Relaxed surfaces of Ba3IrIn (P21/c)

Miller indices refer to the conventional cell with roughly a = 10.9 Å, b = 6.1 Å, c = 12.6 Å, beta = 96.5°. A slab's termination, or an adsorbate's site, needn't be the most stable one. Unless it was free, the lattice is the bulk crystal's, which may come from another functional.

A (10-3) slab (36 Ba, 12 In and 12 Ir atoms), relaxed in r2SCAN+rVV10 with the first 22 atoms held:
60
Lattice="6.1198 0 0 0 32.815 0 0 0 29.053" pbc="T T F"
Ir 0.49 13.961 12.476
Ir 3.55 23.442 12.834
Ba 0.031 10.539 13.251
Ba 3.591 13.627 13.364
Ba 5.983 19.921 13.496
In 6.087 32.259 13.514
In 0.033 16.388 13.668
Ba 0.137 28.726 13.686
Ba 2.529 2.205 13.818
Ba 6.089 5.294 13.931
Ir 2.57 25.205 14.347
Ir 5.629 1.871 14.706
Ba 3.029 21.783 15.122
Ba 5.588 24.871 15.235
In 3.093 10.688 15.385
Ba 3.197 31.165 15.367
In 3.027 27.632 15.539
Ba 2.923 7.155 15.557
Ba 0.531 13.45 15.689
Ba 3.091 16.538 15.802
Ir 0.49 3.634 16.219
Ir 3.55 13.116 16.577
Ba 0.427 0.544 8.118
Ba 3.13 3.672 8.065
In 3.377 31.14 8.052
Ba 0.155 29.101 8.938
Ir 3.46 0.724 9.133
Ba 0.044 6.345 9.835
Ba 2.615 12.275 9.792
In 5.934 9.931 9.873
Ba 5.934 15.34 10.076
Ir 2.454 2.454 10.591
Ir 5.599 12.292 10.962
Ba 5.528 2.261 11.396
In 2.973 4.992 11.433
Ba 3.071 31.684 11.396
Ba 3.108 8.502 11.534
Ba 0.334 23.549 11.546
In 3.08 21.134 11.734
Ba 2.891 17.61 11.906
Ba 3.181 26.544 11.885
Ba 5.95 9.467 17.147
Ba 0.121 0.532 17.168
In 0.02 5.943 17.319
Ba 3.394 3.528 17.507
Ba 0.048 18.574 17.519
In 6.033 22.085 17.62
Ba 2.468 24.816 17.657
Ba 0.011 28.208 17.657
Ir 2.539 14.785 18.091
Ir 5.514 24.623 18.462
Ba 2.874 11.736 18.977
In 2.874 17.146 19.18
Ba 3.104 20.732 19.218
Ba 5.675 14.801 19.261
Ir 0.4 26.352 19.92
Ba 3.215 30.791 20.115
Ba 3.487 26.532 20.935
Ba 0.07 23.404 20.988
In 0.317 28.752 21.001

A (001) slab (12 Ba, 4 In and 4 Ir atoms), relaxed in r2SCAN+rVV10:
20
Lattice="6.1198 0 0 0 10.9839 0 0 0 27.3089" pbc="T T F"
Ba 3.241 7.29 7.969
In 0.304 9.445 8.03
Ba 3.478 0.592 8.829
Ba 0.083 3.541 9.756
Ir 0.453 0.308 9.885
Ba 6.098 8.795 11.407
Ir 5.446 1.457 11.735
Ba 3.073 5.346 12.31
Ba 2.439 0.924 12.544
In 6 3.534 13.346
In 2.94 8.5 13.962
Ba 5.499 0.127 14.765
Ba 0.013 6.688 14.999
Ir 2.386 10.577 15.573
Ba 3.038 3.238 15.902
Ir 3.513 0.742 17.423
Ba 3.143 8.493 17.553
Ba 0.418 0.458 18.48
In 3.364 2.588 19.279
Ba 0.181 4.744 19.34
